Relaxed point defects in Mg2CdZnTe4 (I-4)

Each is one defect in a periodic cell, named by the atoms that it adds and removes. Nearby atoms may have rearranged, and its site needn't be the most stable one. Unless it was free, the lattice is the bulk crystal's, which may come from another functional.

One interstitial Mg atom (Cd16Mg33Te64Zn16, charge +2), relaxed in r2SCAN:
129
Lattice="0 -12.8055 -12.7956 -12.8055 0 -12.7956 12.8055 0 -12.7956" pbc="T T T"
Te 1.695 -11.241 -33.676
Mg 3.207 -9.608 -31.975
Cd 0.001 -6.407 -31.977
Cd 0.178 -12.668 -31.811
Te -1.586 -11.112 -30.301
Te 4.846 -11.125 -30.315
Te 1.569 -8.088 -30.319
Mg 3.222 -12.8 -28.771
Zn -6.399 -9.603 -28.787
Zn 0.025 -9.61 -28.774
Zn 6.401 -9.617 -28.769
Mg 3.201 -6.416 -28.777
Te -4.881 -11.157 -27.252
Te -1.527 -8.049 -27.259
Te 1.537 -4.734 -27.265
Te 1.532 -11.174 -27.246
Te 7.946 -11.17 -27.248
Te 4.888 -8.043 -27.249
Mg 6.326 -12.746 -25.664
Mg 0.11 -6.479 -25.691
Mg -6.39 -12.801 -25.582
Cd -9.604 -9.604 -25.584
Cd -3.188 -9.629 -25.585
Cd 3.214 -9.61 -25.587
Te -8.03 -11.273 -23.924
Te -1.636 -11.291 -23.919
Te 4.771 -11.292 -23.906
Te 11.179 -11.284 -23.931
Te -4.769 -7.927 -23.937
Te 1.647 -7.922 -23.914
Te 8.044 -7.919 -23.917
Te -1.6 -4.875 -23.938
Te 4.781 -4.883 -23.918
Te 1.685 -1.49 -23.948
Zn 3.165 -12.791 -22.39
Zn 9.623 -12.695 -22.37
Mg -6.391 -9.623 -22.382
Mg 0.002 -9.618 -22.406
Mg 6.409 -9.591 -22.398
Zn -3.201 -6.526 -22.382
Zn 3.244 -6.417 -22.394
Mg -3.189 -3.212 -22.422
Mg 0.204 -3.197 -22.383
Te -4.721 -11.25 -20.86
Te 1.671 -11.231 -20.856
Te -8.092 -7.971 -20.881
Te 4.737 -7.973 -20.854
Te 11.129 -7.958 -20.857
Te 8.089 -4.843 -20.862
Te 4.744 -1.562 -20.856
Te 8.076 -11.244 -20.842
Te -1.661 -7.97 -20.843
Te 1.726 -4.877 -20.829
Te -4.752 -4.84 -20.834
Te -1.633 -1.574 -20.832
Cd -6.395 -12.802 -19.182
Cd -0.014 -12.799 -19.198
Cd 6.386 -12.788 -19.159
Mg -3.206 -9.627 -19.2
Mg 3.203 -9.602 -19.197
Mg 9.613 -9.58 -19.198
Cd 0.021 -6.415 -19.161
Cd 6.418 -6.399 -19.195
Mg 3.246 -3.201 -19.193
Cd -6.573 -6.541 -19.017
Mg -3.199 -3.2 -19.038
Te -1.564 -11.115 -17.527
Te 4.832 -11.111 -17.516
Te -4.811 -8.099 -17.505
Te 1.572 -8.095 -17.516
Te 7.968 -8.092 -17.529
Te -7.99 -4.679 -17.5
Te -1.54 -4.742 -17.492
Te 4.846 -4.735 -17.523
Te 11.242 -4.718 -17.533
Te -4.858 -1.658 -17.493
Te 1.597 -1.722 -17.495
Te 7.972 -1.687 -17.531
Mg -3.21 -12.794 -16.028
Mg 3.202 -12.8 -15.992
Zn -0.002 -9.604 -15.991
Mg -3.2 -6.402 -15.954
Mg 3.204 -6.407 -15.991
Mg 9.622 -6.42 -16.03
Zn 6.398 -3.197 -16.024
Mg -3.198 -0.002 -15.952
Zn -6.399 -3.198 -15.945
Zn 0.003 -3.206 -15.946
Te 1.527 -11.158 -14.466
Te 4.879 -8.051 -14.465
Te -1.515 -8.047 -14.455
Te 1.525 -4.778 -14.454
Te 7.896 -4.809 -14.498
Te 4.882 -1.668 -14.457
Te -7.92 -1.621 -14.457
Te 11.322 -1.6 -14.499
Te -4.877 -4.76 -14.446
Te -1.52 -1.642 -14.447
Cd 9.615 -3.211 -13.005
Mg 0.027 -12.787 -12.803
Cd -3.204 -9.577 -12.785
Mg -6.395 -6.404 -12.79
Mg -0.008 -6.403 -12.786
Mg 6.378 -6.422 -12.802
Cd -9.558 -3.207 -12.792
Cd -3.199 -3.199 -12.77
Cd 3.165 -3.191 -12.788
Mg 0 -0.001 -12.79
Te 1.629 -7.935 -11.127
Te -1.637 -4.886 -11.123
Te 4.727 -4.912 -11.147
Te -4.763 -1.514 -11.124
Te 1.628 -1.518 -11.118
Te 8.021 -1.541 -11.133
Mg -0.006 -9.587 -9.583
Zn -3.198 -6.397 -9.594
Zn 3.155 -6.406 -9.59
Mg -6.384 -3.201 -9.594
Mg -0.013 -3.202 -9.593
Mg 6.21 -3.213 -9.573
Zn -9.553 0.001 -9.59
Zn -3.2 -0.006 -9.594
Te 1.666 -4.841 -8.059
Te -1.681 -1.558 -8.065
Te 4.684 -1.526 -8.03
Mg -3.2 -3.2 -6.412
Mg 3.159 -3.199 -6.396
Te 1.559 -1.661 -4.733
Zn 0.011 -3.205 -3.237

One interstitial Zn atom (Cd16Mg32Te64Zn17, charge +2), relaxed in r2SCAN:
129
Lattice="0 -12.8055 -12.7956 -12.8055 0 -12.7956 12.8055 0 -12.7956" pbc="T T T"
Te 1.686 -11.241 -33.666
Cd -6.42 -12.789 -31.952
Cd 6.403 -12.802 -31.964
Mg 3.201 -9.603 -31.962
Cd 0.002 -6.4 -31.965
Cd 0.18 -12.661 -31.792
Te -1.588 -11.109 -30.29
Te 4.841 -11.119 -30.303
Te 1.562 -8.085 -30.304
Mg 3.22 -12.795 -28.754
Zn -6.398 -9.604 -28.783
Zn 6.391 -9.608 -28.751
Mg -3.186 -6.418 -28.813
Mg 3.186 -6.412 -28.755
Zn 0.016 -9.599 -28.75
Te -4.887 -11.166 -27.249
Te 1.528 -11.168 -27.231
Te 7.938 -11.169 -27.235
Te -1.532 -8.036 -27.234
Te 4.88 -8.037 -27.233
Te 1.519 -4.74 -27.238
Mg -12.778 -12.78 -25.591
Mg -6.397 -12.804 -25.575
Mg 6.345 -12.763 -25.636
Cd -9.603 -9.602 -25.579
Cd -3.193 -9.639 -25.581
Cd 3.205 -9.602 -25.568
Mg 0.063 -6.444 -25.637
Mg 6.407 -6.395 -25.576
Te -8.041 -11.28 -23.916
Te -1.639 -11.293 -23.91
Te 4.778 -11.292 -23.903
Te 11.189 -11.253 -23.937
Te -4.783 -7.948 -23.933
Te 1.628 -7.915 -23.902
Te 8.042 -7.911 -23.91
Te 4.772 -4.883 -23.906
Te -1.668 -4.843 -23.879
Te 1.668 -1.494 -23.934
Zn 3.175 -12.79 -22.384
Zn 9.621 -12.636 -22.374
Mg -6.401 -9.635 -22.372
Mg 0.003 -9.629 -22.39
Mg 6.402 -9.578 -22.391
Zn -3.214 -6.566 -22.372
Zn 3.23 -6.417 -22.384
Zn -3.2 -3.205 -22.362
Mg 0.162 -3.189 -22.372
Te -8.089 -7.966 -20.871
Te -4.718 -4.822 -20.865
Te 8.087 -4.838 -20.852
Te -1.683 -1.576 -20.869
Te -4.726 -11.255 -20.849
Te 1.675 -11.24 -20.844
Te 8.068 -11.221 -20.828
Te -1.661 -7.983 -20.828
Te 4.732 -7.966 -20.844
Te 11.132 -7.95 -20.849
Te 1.712 -4.865 -20.827
Te 4.739 -1.559 -20.847
Mg -3.212 -9.634 -19.188
Mg 3.202 -9.602 -19.191
Mg 9.616 -9.569 -19.188
Cd 0.019 -6.411 -19.156
Cd 6.415 -6.395 -19.185
Mg 3.241 -3.201 -19.188
Mg -3.2 -3.196 -19.056
Cd -6.587 -6.542 -18.996
Te -1.564 -11.118 -17.52
Te 4.833 -11.112 -17.512
Te -4.815 -8.095 -17.499
Te 1.571 -8.092 -17.513
Te 7.966 -8.086 -17.52
Te -7.999 -4.678 -17.488
Te -1.544 -4.732 -17.495
Te 4.844 -4.729 -17.515
Te 11.241 -4.716 -17.519
Te -4.858 -1.663 -17.494
Te 1.595 -1.717 -17.487
Te 7.969 -1.684 -17.52
Mg -3.214 -12.79 -16.017
Mg 3.201 -12.8 -15.988
Zn -0.003 -9.603 -15.989
Mg -3.199 -6.393 -15.956
Mg 3.203 -6.406 -15.987
Zn 6.396 -3.195 -16.011
Mg -3.203 -0.006 -15.951
Zn -6.4 -3.194 -15.94
Zn -0.001 -3.205 -15.94
Te 1.527 -11.155 -14.462
Te -1.514 -8.038 -14.458
Te 4.879 -8.05 -14.462
Te 7.892 -4.808 -14.486
Te 11.319 -1.594 -14.487
Te -4.877 -4.758 -14.443
Te 1.525 -4.775 -14.449
Te 4.888 -1.66 -14.442
Te -7.926 -1.623 -14.45
Te -1.522 -1.641 -14.441
Cd 9.605 -3.2 -12.993
Cd -3.208 -9.561 -12.789
Mg -0.007 -6.4 -12.782
Mg 6.376 -6.423 -12.793
Cd -9.569 -3.204 -12.781
Cd -3.201 -3.198 -12.764
Cd 3.169 -3.193 -12.78
Mg -0.002 -0.003 -12.779
Te 1.638 -7.925 -11.122
Te -1.636 -4.885 -11.118
Te 4.736 -4.904 -11.136
Te 8.076 -1.555 -11.082
Te -4.766 -1.515 -11.116
Te 1.632 -1.517 -11.11
Mg 0.001 -9.571 -9.577
Zn -3.2 -6.391 -9.585
Zn 3.161 -6.396 -9.583
Mg -6.39 -3.2 -9.587
Mg -0.013 -3.2 -9.587
Mg 6.245 -3.207 -9.576
Zn -9.564 -0.005 -9.582
Zn -3.201 -0.009 -9.585
Te 1.666 -4.838 -8.053
Te -1.681 -1.56 -8.056
Te 4.695 -1.533 -8.032
Mg -3.2 -3.199 -6.4
Mg 3.162 -3.195 -6.395
Cd -0.012 0 -6.39
Te 1.559 -1.669 -4.722
Zn 0.009 -3.207 -3.216

One interstitial Cd atom (Cd17Mg32Te64Zn16, charge +2), relaxed in r2SCAN:
129
Lattice="0 -12.8055 -12.7956 -12.8055 0 -12.7956 12.8055 0 -12.7956" pbc="T T T"
Mg 0.014 -9.608 -35.149
Zn -3.003 -12.632 -34.988
Te 1.691 -11.251 -33.636
Mg -3.176 -9.597 -31.963
Mg 3.203 -9.622 -31.962
Cd 0.034 -12.793 -31.941
Cd 0.003 -6.428 -31.95
Te -1.554 -11.13 -30.303
Te 4.864 -11.136 -30.31
Te 1.58 -8.092 -30.302
Mg -3.067 -6.525 -28.864
Mg 3.126 -12.723 -28.846
Zn -6.388 -9.639 -28.781
Zn 0.021 -9.622 -28.778
Mg 3.213 -6.406 -28.771
Te 7.961 -11.14 -27.269
Te -4.875 -11.179 -27.247
Te 1.528 -11.163 -27.218
Te -1.488 -8.072 -27.216
Te 4.895 -8.041 -27.246
Te 1.541 -4.763 -27.242
Mg 6.418 -12.653 -25.582
Cd -9.597 -9.65 -25.578
Cd -3.196 -9.64 -25.575
Cd 3.212 -9.574 -25.573
Mg -6.4 -6.561 -25.602
Mg 0.041 -6.408 -25.586
Cd -3.014 -3.197 -25.573
Te -8.036 -11.303 -23.914
Te -1.631 -11.295 -23.908
Te 4.756 -11.268 -23.893
Te 11.192 -11.274 -23.934
Te -4.743 -7.943 -23.903
Te 1.647 -7.921 -23.904
Te 8.048 -7.915 -23.912
Te -1.605 -4.913 -23.887
Te 4.775 -4.889 -23.913
Te 1.657 -1.521 -23.914
Zn 3.191 -12.784 -22.363
Mg -6.398 -9.635 -22.395
Mg 0.003 -9.605 -22.392
Mg 6.414 -9.578 -22.386
Zn -3.186 -6.427 -22.364
Zn 3.217 -6.402 -22.384
Zn 9.614 -6.407 -22.381
Mg 0.042 -3.198 -22.386
Zn 3.213 -0.009 -22.373
Zn -9.78 -6.581 -22.202
Mg -6.406 -3.2 -22.201
Te -4.713 -11.244 -20.859
Te -1.668 -7.972 -20.851
Te 4.73 -7.969 -20.851
Te 1.685 -4.85 -20.855
Te 8.094 -4.845 -20.864
Te 4.736 -1.571 -20.859
Te 1.674 -11.238 -20.849
Te 8.072 -11.234 -20.83
Te -8.054 -7.982 -20.834
Te 11.139 -7.966 -20.844
Te -4.696 -4.867 -20.823
Te -1.645 -1.582 -20.825
Cd -6.401 -12.802 -19.216
Mg -3.199 -9.607 -19.193
Mg 3.207 -9.605 -19.192
Cd 0.004 -6.402 -19.184
Cd 6.429 -6.414 -19.213
Mg -9.599 -3.203 -19.151
Mg -3.199 -3.202 -19.156
Mg 3.204 -3.2 -19.219
Cd -6.4 -6.398 -19.138
Cd -6.393 -0.006 -19.134
Te 4.83 -4.746 -17.552
Te 8.001 -1.666 -17.553
Te -1.556 -11.12 -17.528
Te 4.838 -11.121 -17.517
Te -4.828 -8.092 -17.518
Te 1.563 -8.092 -17.529
Te 7.965 -8.087 -17.513
Te -7.965 -4.719 -17.503
Te -1.558 -4.728 -17.518
Te 11.249 -4.713 -17.516
Te -4.829 -1.689 -17.503
Te 1.587 -1.702 -17.51
Zn 6.418 -3.208 -16.157
Mg -3.184 -12.787 -16.007
Zn -6.402 -9.586 -15.988
Zn 0.003 -9.606 -15.992
Mg -3.202 -6.403 -15.985
Mg 3.2 -6.429 -16.013
Zn -12.766 -3.219 -15.986
Zn -6.396 -3.207 -15.969
Zn -0.021 -3.196 -15.994
Mg -9.594 -0.007 -15.983
Mg -3.193 -0.008 -15.978
Te 1.521 -11.169 -14.464
Te 4.858 -8.079 -14.481
Te -1.513 -8.045 -14.463
Te -4.873 -4.768 -14.455
Te 1.504 -4.799 -14.488
Te 7.954 -4.795 -14.498
Te -1.52 -1.65 -14.452
Te -7.919 -1.641 -14.457
Te 4.888 -1.628 -14.481
Te 11.319 -1.611 -14.487
Cd -3.194 -9.565 -12.778
Mg -6.394 -6.395 -12.788
Mg -0.03 -6.403 -12.788
Cd -9.579 -3.203 -12.778
Cd -3.21 -3.203 -12.782
Cd 3.032 -3.211 -12.781
Mg -12.762 -0.005 -12.784
Mg -6.398 -0.015 -12.79
Mg -0.023 -0.002 -12.793
Cd 6.441 -3.217 -12.678
Te 1.631 -7.938 -11.145
Te -1.64 -4.887 -11.122
Te 4.777 -4.899 -11.111
Te -4.76 -1.521 -11.12
Te 1.621 -1.497 -11.094
Te 8.046 -1.507 -11.098
Mg -6.393 -3.207 -9.601
Mg -0.027 -3.21 -9.592
Zn -3.201 -0.008 -9.592
Te -1.671 -1.56 -8.059
Te 1.668 -4.825 -8.037
Te 4.701 -1.533 -8.019
Mg -3.183 -3.217 -6.424
Cd 0.003 -0.003 -6.385
Te 1.564 -1.679 -4.719

Te in place of one Cd atom (Cd15Mg32Te65Zn16, charge +2), relaxed in r2SCAN:
128
Lattice="0 -12.8055 -12.7956 -12.8055 0 -12.7956 12.8055 0 -12.7956" pbc="T T T"
Te 1.771 -11.168 -33.744
Te 4.86 -11.133 -30.331
Te 1.564 -8.068 -30.325
Te -1.613 -11.063 -30.241
Mg 3.279 -12.742 -28.724
Zn 0.105 -9.535 -28.701
Te -4.878 -11.155 -27.26
Te 7.927 -11.172 -27.268
Te -1.532 -8.052 -27.258
Te 4.884 -8.047 -27.264
Te 1.521 -4.767 -27.262
Te 1.533 -11.178 -27.234
Mg 6.403 -12.795 -25.603
Cd -3.197 -9.616 -25.56
Cd 3.229 -9.585 -25.567
Mg -6.402 -6.407 -25.594
Mg 0.016 -6.403 -25.595
Te 11.17 -11.283 -23.957
Te 1.642 -1.523 -23.952
Te -8.034 -11.277 -23.932
Te -1.635 -11.293 -23.916
Te 4.77 -11.295 -23.928
Te -4.764 -7.922 -23.924
Te 1.633 -7.929 -23.927
Te 8.04 -7.92 -23.928
Te -1.645 -4.888 -23.929
Te 4.766 -4.891 -23.927
Zn 9.527 -12.712 -22.485
Mg 0.078 -3.271 -22.464
Zn 3.198 -12.801 -22.391
Mg -6.381 -9.61 -22.387
Mg 0.007 -9.615 -22.389
Mg 6.386 -9.59 -22.415
Zn -3.194 -6.422 -22.388
Zn 3.212 -6.426 -22.404
Te -1.767 -1.636 -20.95
Te -4.711 -11.246 -20.866
Te 1.68 -11.249 -20.863
Te 8.061 -11.248 -20.865
Te -8.079 -7.967 -20.878
Te -1.678 -7.976 -20.866
Te 4.724 -7.97 -20.858
Te 11.131 -7.946 -20.854
Te 1.679 -4.866 -20.859
Te -4.72 -4.844 -20.878
Te 8.086 -4.844 -20.857
Te 4.75 -1.564 -20.86
Mg 9.542 -9.549 -19.268
Mg 3.271 -3.27 -19.266
Mg -3.193 -9.612 -19.194
Mg 3.196 -9.613 -19.204
Cd -6.401 -6.404 -19.185
Cd 0.004 -6.447 -19.191
Cd 6.406 -6.406 -19.205
Te 0.005 -0.007 -19.186
Mg -9.536 -9.539 -19.131
Mg -3.262 -3.271 -19.134
Te -1.562 -11.127 -17.53
Te 4.832 -11.124 -17.529
Te -4.838 -8.09 -17.538
Te 1.568 -8.098 -17.525
Te 7.97 -8.09 -17.516
Te -7.971 -4.725 -17.539
Te -1.563 -4.748 -17.532
Te 4.844 -4.727 -17.513
Te 11.239 -4.712 -17.522
Te -4.862 -1.684 -17.541
Te 7.977 -1.691 -17.525
Te 1.625 -1.765 -17.439
Zn -6.387 -9.596 -15.989
Zn -0.008 -9.612 -16
Zn 6.385 -9.612 -15.999
Mg -9.587 -6.39 -15.981
Mg -3.22 -6.424 -15.983
Mg 3.201 -6.428 -16.001
Mg 9.611 -6.391 -16.003
Zn -12.796 -3.199 -15.999
Zn -6.42 -3.222 -15.995
Zn 6.427 -3.206 -15.993
Zn -0.093 -3.288 -15.909
Mg -3.277 -0.085 -15.93
Te 1.523 -11.168 -14.477
Te -1.518 -8.043 -14.469
Te 4.885 -8.047 -14.463
Te -4.883 -4.764 -14.469
Te 1.539 -4.768 -14.457
Te 7.93 -4.772 -14.462
Te 4.886 -1.663 -14.459
Te -7.922 -1.641 -14.473
Te 11.288 -1.642 -14.475
Te -1.526 -1.644 -14.441
Cd -3.225 -9.58 -12.82
Cd 3.192 -9.61 -12.814
Mg -6.403 -6.405 -12.805
Mg -0.015 -6.411 -12.795
Cd -9.577 -3.227 -12.817
Cd -3.226 -3.227 -12.77
Cd 3.2 -3.197 -12.761
Cd 9.618 -3.201 -12.818
Mg -6.398 -0.019 -12.808
Mg -0.001 -0.005 -12.766
Te 1.649 -7.925 -11.132
Te -1.635 -4.887 -11.127
Te 4.767 -4.892 -11.126
Te -4.767 -1.518 -11.13
Te 1.635 -1.521 -11.119
Te 8.04 -1.537 -11.138
Mg -0.074 -9.539 -9.664
Zn -9.523 -0.091 -9.677
Zn -3.213 -6.394 -9.605
Zn 3.196 -6.393 -9.591
Mg -6.384 -3.224 -9.618
Mg -0.007 -3.2 -9.592
Mg 6.386 -3.204 -9.592
Zn -3.196 -0.012 -9.592
Te 1.682 -4.837 -8.069
Te -1.677 -1.562 -8.065
Te 4.714 -1.567 -8.074
Cd 0 -6.36 -6.391
Mg -3.193 -3.198 -6.407
Mg 3.195 -3.197 -6.399
Cd -6.356 -0.002 -6.394
Cd 0.002 -0.001 -6.394
Cd 6.36 -0.003 -6.4
Te 1.564 -1.684 -4.734
Mg -3.193 0.001 -3.208
Mg 3.198 -0.01 -3.208
Mg 0.005 -0.002 -0.041

One Cd vacancy (Cd15Mg32Te64Zn16, charge -2), relaxed in r2SCAN:
127
Lattice="0 -12.8055 -12.7956 -12.8055 0 -12.7956 12.8055 0 -12.7956" pbc="T T T"
Zn 3.13 -12.686 -35.11
Mg 0.083 -9.695 -35.104
Te 1.56 -11.376 -33.526
Mg 3.113 -9.682 -32.061
Cd -6.355 -12.804 -31.979
Cd -0.001 -6.45 -31.982
Mg -3.118 -9.694 -31.911
Te -1.419 -11.251 -30.448
Te 4.802 -11.124 -30.319
Te 1.559 -8.108 -30.313
Mg -3.105 -12.725 -28.874
Zn -0.122 -9.674 -28.862
Mg -9.598 -12.801 -28.782
Zn -6.383 -9.604 -28.785
Zn 6.379 -9.624 -28.805
Mg -3.209 -6.415 -28.788
Mg 3.184 -6.424 -28.807
Zn -0.006 -3.209 -28.783
Te -4.863 -11.179 -27.27
Te 1.508 -11.166 -27.285
Te 7.923 -11.163 -27.254
Te -1.525 -8.033 -27.252
Te 4.878 -8.043 -27.257
Te 1.527 -4.765 -27.255
Mg -6.397 -12.794 -25.599
Cd -9.598 -9.596 -25.568
Cd -3.209 -9.596 -25.598
Cd 3.173 -9.626 -25.609
Cd 9.627 -9.63 -25.556
Mg -0.014 -6.394 -25.586
Cd -3.208 -3.204 -25.563
Cd 3.176 -3.175 -25.558
Mg -0.003 0.001 -25.558
Te -8.03 -11.285 -23.929
Te -1.636 -11.287 -23.932
Te 4.766 -11.281 -23.924
Te 11.17 -11.301 -23.892
Te -4.77 -7.919 -23.919
Te 1.637 -7.916 -23.922
Te 8.038 -7.924 -23.922
Te -1.624 -4.867 -23.906
Te 4.764 -4.882 -23.924
Te 1.634 -1.503 -23.894
Zn -3.207 -12.802 -22.395
Mg -6.417 -9.601 -22.39
Mg -0.006 -9.598 -22.398
Mg 6.42 -9.619 -22.371
Zn -9.6 -6.421 -22.39
Zn -3.205 -6.385 -22.389
Zn 3.18 -6.376 -22.369
Zn 9.624 -6.428 -22.371
Mg -6.389 -3.205 -22.389
Mg 6.381 -3.187 -22.372
Mg -0.083 -3.103 -22.302
Zn -3.131 -0.113 -22.302
Te -4.732 -11.246 -20.854
Te 1.679 -11.24 -20.859
Te 8.104 -11.244 -20.861
Te -1.676 -7.957 -20.856
Te 4.722 -7.961 -20.863
Te 11.128 -8 -20.859
Te 1.676 -4.803 -20.857
Te 8.081 -4.843 -20.865
Te 4.697 -1.557 -20.867
Te -8.092 -7.976 -20.843
Te -4.714 -4.829 -20.843
Te -1.558 -1.421 -20.721
Mg -3.114 -3.123 -19.266
Mg -3.207 -9.598 -19.201
Mg 3.21 -9.599 -19.19
Cd -6.404 -6.402 -19.196
Cd 0.001 -6.355 -19.186
Cd 6.402 -6.4 -19.175
Mg -9.6 -3.209 -19.2
Mg 9.595 -3.206 -19.192
Cd 6.352 0 -19.187
Mg 3.116 -3.106 -19.117
Te 1.418 -1.548 -17.653
Te -1.57 -11.124 -17.524
Te 4.845 -11.127 -17.525
Te -4.84 -8.087 -17.521
Te 1.565 -8.078 -17.53
Te 7.979 -8.096 -17.542
Te -7.968 -4.72 -17.52
Te -1.562 -4.699 -17.517
Te 4.825 -4.706 -17.542
Te 11.238 -4.728 -17.531
Te -4.805 -1.683 -17.523
Te 7.958 -1.678 -17.529
Zn 0.117 -3.13 -16.074
Mg 3.108 -0.083 -16.075
Zn 0.004 -9.599 -15.988
Mg -3.187 -6.387 -16.01
Mg 3.208 -6.389 -15.994
Zn -6.379 -3.185 -16.009
Zn 6.383 -3.202 -15.991
Mg 9.595 -0.007 -15.987
Te 1.523 -11.167 -14.453
Te -1.528 -8.043 -14.459
Te 4.883 -8.041 -14.465
Te -4.879 -4.765 -14.46
Te 1.524 -4.769 -14.46
Te 7.923 -4.761 -14.463
Te -7.923 -1.644 -14.46
Te -1.508 -1.642 -14.491
Te 4.865 -1.627 -14.472
Te 11.282 -1.64 -14.454
Mg -6.405 -6.404 -12.797
Mg 0.012 -6.406 -12.796
Mg 6.402 -6.402 -12.798
Cd -3.176 -3.178 -12.813
Cd 3.206 -3.208 -12.804
Mg 0 0 -12.835
Mg 6.399 -0.011 -12.798
Te 1.625 -7.933 -11.115
Te -1.638 -4.887 -11.129
Te 4.769 -4.885 -11.124
Te -4.769 -1.525 -11.128
Te 1.635 -1.518 -11.135
Te 8.032 -1.516 -11.125
Mg 0.006 -3.21 -9.603
Zn 3.207 -0.005 -9.597
Te 1.676 -4.849 -8.061
Te -1.679 -1.566 -8.065
Te 4.732 -1.56 -8.056
Cd -0.001 0 -6.391
Te 1.567 -1.683 -4.729
